Relaxed structures from a DFT study of F on O's site next to Mg on Si's site in SiO2 (P3221)

They can include metastable forms, forms that only their symmetry keeps from distorting, and reference structures, such as a clean host or a free molecule. Many lattices were held, and may come from another functional. Learned potentials proposed many of the starting structures, and made any amorphous part.

A supercell with the defect (1 F, 1 Mg, 95 O and 47 Si atoms, net moment 1 μB), relaxed in HSE06:
144
Lattice="-12.2981 4.2602 0 -2.4596 -12.7805 0 7.3788 4.2602 10.8321" pbc="T T T"
Si -6.02 -10.489 0.022
Mg -13.512 -6.326 0.011
Si -3.66 -6.202 0.002
Si -11.022 -2.055 0.006
Si -6.088 -1.981 -0.001
Si -1.165 -1.994 0.016
O -2.176 -6.039 0.6
O -7.082 2.53 0.632
O -4.566 -10.256 0.663
O -7.059 -5.991 0.678
O -11.748 -5.77 0.737
O -9.582 -1.791 0.674
O -4.638 -1.773 0.665
O -12.011 2.501 0.659
O -12.043 -2.575 1.145
O -7.1 -2.502 1.141
O -9.479 -6.835 1.16
O -4.619 -6.73 1.181
O -2.179 -2.486 1.173
O -9.537 1.797 1.159
O -4.608 1.824 1.16
O -2.146 -11.006 1.521
Si -6.069 -6.509 1.845
Si -1.196 -6.548 1.786
Si -8.538 -2.253 1.813
Si -3.636 -2.277 1.828
Si -10.995 2.006 1.804
Si -6.074 2.033 1.787
Si -3.641 -10.763 1.919
Si -10.851 -6.539 1.923
O -11.546 -7.879 2.431
O -1.743 -7.93 2.406
O -11.493 0.609 2.438
O -6.579 0.644 2.431
O -6.593 -7.895 2.466
O -4.132 -3.679 2.455
O -9.026 -3.637 2.48
O -1.869 0.662 2.471
O -1.087 -5.413 2.928
O -6.008 -5.406 3.017
O -3.603 -1.195 3.025
O -8.44 -1.125 2.962
O 1.355 -1.141 2.971
O -6.027 3.148 2.958
O -3.728 -9.605 3.071
O -10.802 -5.459 3.1
Si -7.533 -8.519 3.621
Si -2.668 -8.52 3.604
Si -5.065 -4.259 3.641
Si -0.149 -4.273 3.582
Si -7.493 0.015 3.601
Si -10.027 4.276 3.601
Si -9.903 -4.242 3.684
Si -2.691 -0.022 3.654
O -3.501 -7.295 4.226
O -1.073 -3.123 4.225
O -8.467 -7.366 4.259
O -10.882 -3.131 4.295
O -5.997 -3.099 4.252
O -8.434 1.145 4.261
O 1.367 1.137 4.299
O -3.64 1.066 4.37
O -1.7 -9.136 4.745
O -9.051 3.658 4.727
O -4.155 -4.857 4.831
O 0.769 -4.9 4.751
O -8.945 -4.839 4.829
O -6.544 -0.598 4.753
O -1.669 -0.623 4.752
O -4.153 3.619 4.777
Si -8.501 -6.265 5.444
Si 1.298 -6.253 5.436
Si -3.604 -6.245 5.437
Si -6.054 -1.983 5.417
Si -1.132 -2 5.385
Si -8.519 2.296 5.386
Si 1.285 2.284 5.425
Si -3.638 2.252 5.457
O 0.332 -1.757 6.021
O -7.063 2.595 6.011
O -7.044 -6.094 6.085
O -2.161 -5.984 6.099
O -4.611 -1.785 6.099
O -9.562 -1.716 6.104
O -2.178 2.49 6.087
O 2.741 2.545 6.068
O -4.595 -6.87 6.546
O -7.105 -2.457 6.543
O 0.288 -6.77 6.577
O -2.116 -2.497 6.554
O 2.797 -2.457 6.574
O 0.289 1.792 6.595
O -7.092 6.048 6.573
O -4.633 1.816 6.653
Si -6.03 -6.614 7.229
Si -1.154 -6.508 7.243
Si -8.535 -2.254 7.228
Si -3.574 -2.331 7.217
Si 1.325 -2.233 7.199
Si -1.166 2.009 7.248
Si 3.752 2.04 7.22
Si -6.112 2.082 7.204
O -3.992 -3.779 7.777
O 0.827 -3.622 7.845
O -6.708 0.692 7.781
O -1.683 -7.887 7.881
O 3.248 -7.889 7.873
O -1.667 0.617 7.891
O 3.241 0.653 7.863
O -4.136 4.798 7.871
O -5.904 -5.519 8.383
O -1.029 -5.398 8.404
O 3.82 -5.398 8.415
O -3.493 -1.22 8.4
O 1.376 -1.112 8.363
O -6.087 3.143 8.414
O -1.096 3.129 8.409
O 3.827 3.151 8.386
Si -5.038 -4.266 8.936
Si -7.68 0.14 8.913
Si 2.316 -8.503 9.041
Si -0.086 -4.252 9.02
Si -2.599 -0.04 9.032
Si 2.292 0.043 9.015
Si -5.089 4.244 9.049
Si -0.163 4.281 9.043
O -5.966 -3.073 9.337
O 3.701 -3.029 9.621
O 1.349 1.183 9.644
O 1.399 -7.356 9.695
O -1.018 -3.107 9.665
O -3.558 1.084 9.678
O -5.997 5.403 9.692
O -1.097 5.426 9.676
F -6.687 -0.343 10.113
O -4.137 -4.83 10.183
O 0.865 -4.847 10.177
O -1.668 -0.634 10.216
O 3.209 -0.553 10.209
O -4.174 3.582 10.199
O 5.703 3.639 10.191
O 0.776 3.67 10.208
Si -1.107 -2.007 10.83
Si -1.166 6.568 10.82
